Relaxed structures: P63/mmc MoS2(0001) on Pnma YScO3(110)

6 cells of MoS2(0001) on 1 of YScO3(110), with [1-100] along [001]; the film is strained by +2.3% and −1.5% in the plane and +0.5% along its normal. The learned potential PET-MAD placed the film on the substrate, for up to three pairs of terminations. DFT then relaxed up to 6 Å on each side of the interface, with the rest of the substrate held and the rest of the film rigid, and the same atoms of each slab alone.

The strained slab of P63/mmc MoS2(0001) alone (24 Mo and 48 S atoms), relaxed in r2SCAN+rVV10:
72
Lattice="5.4169 0 0 0 9.7409 0 0 0 35.84" pbc="T T F"
S 1.71 0.052 7.097
S 4.419 1.675 7.097
S 1.71 3.299 7.097
S 4.419 4.923 7.097
S 1.711 6.546 7.097
S 4.419 8.169 7.098
Mo 5.31 0.051 8.649
Mo 2.601 1.675 8.649
Mo 5.31 3.298 8.649
Mo 2.601 4.922 8.649
Mo 5.31 6.545 8.649
Mo 2.601 8.169 8.649
S 1.711 0.052 10.202
S 4.419 1.676 10.201
S 1.711 3.299 10.201
S 4.419 4.923 10.201
S 1.711 6.546 10.201
S 4.42 8.169 10.201
S 5.325 0.05 13.25
S 2.617 1.674 13.25
S 5.325 3.297 13.25
S 2.617 4.921 13.25
S 5.325 6.544 13.25
S 2.617 8.168 13.25
Mo 1.726 0.051 14.803
Mo 4.434 1.674 14.803
Mo 1.726 3.298 14.803
Mo 4.434 4.921 14.803
Mo 1.726 6.544 14.803
Mo 4.434 8.168 14.803
S 5.326 0.05 16.357
S 2.618 1.674 16.357
S 5.326 3.297 16.357
S 2.618 4.921 16.357
S 5.326 6.544 16.357
S 2.618 8.168 16.357
S 1.722 0.05 19.483
S 4.43 1.673 19.483
S 1.722 3.297 19.483
S 4.43 4.92 19.483
S 1.722 6.544 19.483
S 4.43 8.167 19.483
Mo 5.322 0.049 21.035
Mo 2.613 1.672 21.035
Mo 5.322 3.296 21.035
Mo 2.613 4.919 21.035
Mo 5.322 6.543 21.035
Mo 2.613 8.166 21.035
S 1.721 0.048 22.587
S 4.43 1.672 22.587
S 1.721 3.295 22.587
S 4.43 4.919 22.587
S 1.721 6.542 22.587
S 4.43 8.166 22.587
S 5.332 0.05 25.638
S 2.624 1.674 25.638
S 5.332 3.297 25.638
S 2.624 4.921 25.638
S 5.332 6.544 25.638
S 2.624 8.168 25.638
Mo 1.734 0.049 27.191
Mo 4.442 1.673 27.191
Mo 1.734 3.296 27.191
Mo 4.442 4.92 27.191
Mo 1.734 6.543 27.191
Mo 4.442 8.166 27.191
S 5.333 0.05 28.743
S 2.625 1.673 28.743
S 5.333 3.297 28.743
S 2.625 4.92 28.743
S 5.333 6.544 28.743
S 2.625 8.167 28.743

The interface (24 Mo, 48 O, 48 S, 16 Sc and 16 Y atoms), relaxed in r2SCAN+rVV10:
152
Lattice="5.4169 0 0 0 9.7409 0 0 0 56" pbc="T T F"
O 0.704 5.636 6.75
Y 2.659 5.24 7.316
O 3.444 7.277 7.282
O 3.901 3.228 7.46
Sc 5.254 6.801 8
Sc 2.573 2.067 8.279
O 1.339 0.5 8.499
O 1.793 3.787 8.969
Y 2.679 8.495 8.981
O 4.268 5.472 9.233
O 1.553 6.61 9.334
Y 5.088 3.46 9.394
O 4.783 8.318 9.495
O 3.813 1.438 9.702
Sc 0.12 0.326 10.258
Sc 2.597 5.182 10.432
O 1.699 8.982 10.993
O 0.749 2.133 11.149
Y 0.076 7.031 11.227
O 3.719 3.709 11.438
O 1.009 5.007 11.668
Y 2.847 1.656 11.809
O 3.377 6.596 11.776
O 4.395 9.485 12.059
Sc 0 3.511 12.668
Sc 2.708 8.382 12.668
O 1.025 7.305 13.248
Y 2.606 5.322 13.53
O 2.006 0.429 13.561
O 4.392 2.051 13.777
O 1.683 3.296 13.872
Y 5.314 0.025 14.119
O 4.715 4.917 14.088
O 3.734 7.782 14.401
Sc 2.708 1.835 14.982
Sc 0 6.705 14.982
O 1.683 5.629 15.562
Y 0.102 3.646 15.844
O 0.702 8.494 15.875
O 3.734 0.374 16.091
O 1.025 1.619 16.186
O 3.41 3.241 16.402
Y 2.811 8.089 16.433
O 4.392 6.106 16.715
Sc 0 0.159 17.296
Sc 2.708 5.029 17.296
O 1.025 3.952 17.876
Y 2.606 1.969 18.158
O 2.006 6.817 18.189
O 4.392 8.439 18.405
O 1.683 9.684 18.5
O 4.715 1.565 18.716
Y 5.314 6.413 18.747
O 3.734 4.43 19.029
Sc 0 3.353 19.61
Sc 2.708 8.223 19.61
O 1.693 2.262 20.222
Y 0.13 0.34 20.47
O 0.658 5.138 20.511
O 3.702 6.731 20.621
O 1.003 8.026 20.833
Y 2.779 4.692 21.029
O 3.451 9.599 21.129
O 4.412 2.725 21.282
Sc 5.293 6.557 21.859
Sc 2.826 1.66 22.026
O 1.104 0.55 22.582
O 2.061 3.41 22.776
O 4.235 5.099 22.894
Y 2.401 8.274 22.872
O 1.542 6.275 23.051
Y 5.376 3.238 23.287
O 4.528 7.968 23.326
O 4.048 1.487 23.772
Sc 5.298 9.676 24.029
Sc 2.545 4.933 24.223
O 1.251 8.521 24.801
O 0.736 4.482 24.979
Y 0.012 6.553 25.028
O 3.407 6.162 25.42
S 4.534 1.54 27.674
S 1.825 3.151 27.681
S 4.525 4.759 27.702
S 1.797 6.403 27.677
S 4.528 8.04 27.672
S 1.825 9.672 27.674
Mo 2.716 1.535 29.238
Mo 0.009 3.155 29.24
Mo 2.704 4.781 29.23
Mo 5.407 6.401 29.241
Mo 2.699 8.034 29.212
Mo 0.011 9.658 29.227
S 4.535 1.53 30.785
S 1.825 3.159 30.79
S 4.521 4.779 30.791
S 1.814 6.413 30.777
S 4.517 8.035 30.77
S 1.821 9.648 30.78
S 2.683 1.549 33.87
S 5.392 3.172 33.87
S 2.683 4.796 33.87
S 5.392 6.419 33.87
S 2.683 8.043 33.87
S 5.392 9.666 33.87
Mo 4.501 1.549 35.422
Mo 1.792 3.172 35.422
Mo 4.501 4.796 35.422
Mo 1.792 6.419 35.422
Mo 4.501 8.043 35.422
Mo 1.792 9.666 35.422
S 2.684 1.549 36.976
S 5.393 3.172 36.976
S 2.684 4.796 36.976
S 5.393 6.419 36.976
S 2.684 8.043 36.976
S 5.393 9.666 36.976
S 4.497 1.548 40.102
S 1.789 3.172 40.102
S 4.497 4.795 40.102
S 1.789 6.419 40.102
S 4.497 8.042 40.102
S 1.789 9.666 40.102
Mo 2.68 1.547 41.654
Mo 5.388 3.171 41.654
Mo 2.68 4.794 41.654
Mo 5.388 6.418 41.654
Mo 2.68 8.041 41.654
Mo 5.388 9.665 41.654
S 4.496 1.547 43.207
S 1.788 3.17 43.207
S 4.496 4.794 43.207
S 1.788 6.417 43.207
S 4.496 8.041 43.207
S 1.788 9.664 43.207
S 2.69 1.549 46.257
S 5.399 3.172 46.257
S 2.69 4.796 46.257
S 5.399 6.419 46.257
S 2.69 8.043 46.257
S 5.399 9.666 46.257
Mo 4.509 1.547 47.81
Mo 1.8 3.171 47.81
Mo 4.509 4.794 47.81
Mo 1.8 6.418 47.81
Mo 4.509 8.041 47.81
Mo 1.8 9.665 47.81
S 2.691 1.548 49.362
S 5.4 3.172 49.362
S 2.691 4.795 49.362
S 5.4 6.419 49.362
S 2.691 8.042 49.362
S 5.4 9.666 49.362
